Relaxed structures from a DFT study of SiH3(NMe2) adsorbed on a free monolayer of h-BN

They can include metastable forms and reference structures, such as a clean host or a free molecule. Learned potentials proposed many of the starting structures, and made any amorphous part.

A slab (B25C2H9N26Si), relaxed in r2SCAN+rVV10 with the first atom held:
63
Lattice="12.5026 0 0 -6.2513 10.8276 0 0 0 21" pbc="T T F"
B 0 1.444 5.028
N 1.251 0.722 5.032
N 8.753 0.722 5.034
N 11.253 0.722 5.015
B 2.501 1.444 5.046
B 7.503 1.443 5.048
B 10.003 1.443 5.034
N 0.001 2.888 5.044
N 2.501 2.887 5.05
N 10.003 2.887 5.049
B 1.251 3.609 5.048
B 3.752 3.609 5.047
B 6.252 3.609 5.047
N 3.752 5.053 5.035
N 6.252 5.053 5.035
B 2.501 5.775 5.037
B 5.002 5.776 5.015
B 7.502 5.775 5.04
N 2.502 7.219 5.027
N 5.002 7.217 4.981
N 7.501 7.219 5.036
B -3.75 7.94 5.043
B 1.252 7.941 5.041
B 3.753 7.94 5.001
B 6.249 7.942 5.003
N -3.75 9.384 5.04
N 1.251 9.384 5.036
N 3.752 9.384 4.992
N 6.252 9.385 4.986
B -5.002 10.105 5.018
B 0.001 10.106 5.05
B 2.502 10.105 5.02
B 5.002 10.105 4.997
N 3.751 0.722 5.052
N 6.252 0.722 5.053
B 5.002 1.444 5.053
N 5.002 2.887 5.051
N 7.502 2.887 5.053
B -1.25 3.609 5.051
B 8.753 3.609 5.053
N -1.25 5.053 5.059
N 1.251 5.053 5.051
N 8.752 5.053 5.055
B -2.5 5.775 5.058
B 0.001 5.775 5.056
N -2.5 7.219 5.058
N 0.001 7.219 5.056
B -1.249 7.94 5.058
N -1.25 9.384 5.057
B -2.5 10.106 5.051
H 6.009 6.522 7.712
H 7.313 8.564 7.73
H 2.685 8.631 7.902
H 4.008 10.694 7.91
H 4.283 6.576 8.09
N 5.263 8.431 8.156
H 6.541 10.095 8.158
C 5.257 6.993 8.356
C 6.566 9.027 8.386
Si 3.843 9.341 8.499
H 5.483 6.706 9.395
H 6.914 8.904 9.423
H 3.556 9.52 9.956

A slab (B25C2H9N26Si), relaxed in r2SCAN+rVV10 with the first atom held:
63
Lattice="12.5026 0 0 -6.2513 10.8276 0 0 0 21" pbc="T T F"
B 0 1.444 5.028
N 1.25 0.721 5.046
N 11.252 0.72 5.037
B 2.501 1.442 5.05
B 10.002 1.444 5.041
N 0.001 2.885 5.01
N 2.5 2.886 5.048
N 10.002 2.886 5.035
B -1.249 3.608 5.037
B 1.249 3.607 5.032
B 8.753 3.608 5.041
N -1.251 5.053 5.019
N 1.25 5.051 5.044
N 8.752 5.052 5.03
B -2.5 5.773 5.029
B -0.001 5.773 5.033
B 7.502 5.773 5.048
N -2.5 7.217 5.04
N 0 7.217 5.035
B -1.25 7.939 5.043
B 5.001 10.104 5.05
N 3.751 0.72 5.059
N 6.251 0.721 5.063
N 8.752 0.721 5.055
B 5.001 1.442 5.062
B 7.502 1.443 5.059
N 5.001 2.886 5.064
N 7.502 2.886 5.058
B 3.751 3.608 5.059
B 6.251 3.608 5.06
N 3.75 5.051 5.063
N 6.251 5.052 5.059
B 2.5 5.773 5.056
B 5.001 5.773 5.062
N 2.5 7.217 5.058
N 5.001 7.217 5.062
N 7.502 7.217 5.053
B -3.75 7.939 5.05
B 1.25 7.939 5.051
B 3.75 7.939 5.061
B 6.252 7.939 5.058
N -3.751 9.383 5.056
N -1.25 9.383 5.055
N 1.25 9.383 5.057
N 3.751 9.383 5.058
N 6.251 9.383 5.055
B -5.001 10.104 5.052
B -2.5 10.104 5.057
B 0 10.104 5.058
B 2.5 10.104 5.057
H 0.71 2.247 7.727
H 10.889 1.571 7.772
H -2.717 5.354 7.924
H -0.361 6.033 7.922
H 1.148 3.918 8.105
H 9.637 2.748 8.186
N -0.908 3.505 8.17
C 10.654 2.426 8.417
C 0.472 3.102 8.371
Si -1.375 5.125 8.515
H 0.682 2.805 9.409
H 10.677 2.073 9.459
H -1.467 5.446 9.973

A slab (B25C2H9N26Si), relaxed in r2SCAN+rVV10 with the first atom held:
63
Lattice="12.5026 0 0 -6.2513 10.8276 0 0 0 21" pbc="T T F"
B 0 1.444 5.028
N 1.25 0.721 5.046
N 8.752 0.72 5.036
N 11.252 0.72 5.025
B 7.501 1.442 5.043
B 10.002 1.444 5.016
N 0 2.886 5.021
N 2.5 2.886 5.049
N 7.502 2.886 5.043
N 10.001 2.885 5
B -1.251 3.608 5.026
B 1.249 3.608 5.03
B 8.753 3.607 5.026
N -1.25 5.053 5.011
N 1.251 5.051 5.021
N 8.752 5.051 5.039
B -2.499 5.773 5.027
B 0 5.773 5.021
B 2.5 5.773 5.041
N -2.501 7.217 5.03
N 0 7.217 5.033
N 2.5 7.217 5.047
B -3.75 7.939 5.046
B -1.251 7.938 5.038
B 1.25 7.938 5.044
N -1.25 9.383 5.05
N 1.25 9.382 5.049
N 3.751 9.382 5.047
B -5.001 10.104 5.05
B 2.5 10.104 5.044
B 5.001 10.104 5.041
N 3.751 0.72 5.058
N 6.251 0.72 5.054
B 2.5 1.442 5.051
B 5.001 1.442 5.057
N 5.001 2.886 5.059
B 3.75 3.608 5.054
B 6.251 3.608 5.054
N 3.751 5.051 5.053
N 6.252 5.051 5.059
B 5.001 5.773 5.058
B 7.503 5.773 5.052
N 5.001 7.217 5.057
N 7.502 7.217 5.054
B 3.75 7.938 5.051
B 6.251 7.939 5.055
N -3.751 9.383 5.052
N 6.251 9.383 5.051
B -2.501 10.104 5.053
B 0 10.104 5.051
H 9.367 2.217 7.728
H -0.799 1.576 7.763
H 0.243 5.38 7.909
H -2.124 6.019 7.919
H 8.907 3.88 8.11
H 0.437 2.776 8.161
N -1.533 3.5 8.158
C -0.573 2.437 8.402
C 9.597 3.075 8.37
Si -1.093 5.127 8.505
H -0.581 2.089 9.446
H 9.401 2.774 9.41
H -0.999 5.445 9.963

A slab (B25C2H9N26Si), relaxed in r2SCAN+rVV10 with the first atom held:
63
Lattice="12.5026 0 0 -6.2513 10.8276 0 0 0 21" pbc="T T F"
B 0 1.444 5.028
N 1.249 0.722 5.023
N 3.75 0.723 5.049
N 11.252 0.722 5.042
B 2.498 1.446 5.025
B 10.002 1.444 5.05
N -0.001 2.887 5.012
N 2.501 2.888 5.001
N 5 2.888 5.046
N 10.002 2.887 5.044
B -1.25 3.609 5.03
B 1.25 3.607 5.022
B 3.749 3.609 5.028
N -1.251 5.053 5.037
N 1.25 5.052 5.046
N 3.75 5.053 5.045
B -5.002 10.107 5.048
N 6.251 0.722 5.062
N 8.752 0.722 5.061
B 5 1.444 5.051
B 7.501 1.444 5.061
N 7.501 2.888 5.059
B 6.251 3.609 5.055
B 8.752 3.609 5.053
N 6.251 5.053 5.058
N 8.751 5.053 5.055
B -2.501 5.775 5.052
B -0.001 5.774 5.05
B 2.499 5.774 5.051
B 5 5.775 5.057
B 7.501 5.775 5.06
N -2.501 7.219 5.062
N -0.001 7.218 5.064
N 2.5 7.218 5.063
N 5 7.219 5.064
N 7.501 7.219 5.064
B -3.751 7.94 5.063
B -1.251 7.94 5.065
B 1.249 7.94 5.066
B 3.75 7.94 5.064
B 6.251 7.941 5.064
N -3.751 9.384 5.06
N -1.251 9.384 5.067
N 1.25 9.384 5.069
N 3.75 9.384 5.064
N 6.251 9.384 5.06
B -2.501 10.106 5.058
B -0.001 10.106 5.066
B 2.5 10.106 5.065
B 5 10.107 5.055
H 2.68 0.606 7.811
H 3.492 2.885 7.778
H -1.034 1.914 7.915
H -0.213 4.224 7.897
H 2.385 4.22 8.125
H 0.987 0.282 8.204
N 1.519 2.311 8.198
C 1.842 0.917 8.446
C 2.649 3.197 8.406
Si -0.075 2.879 8.51
H 2.998 3.206 9.45
H 2.13 0.726 9.491
H -0.416 3.01 9.96
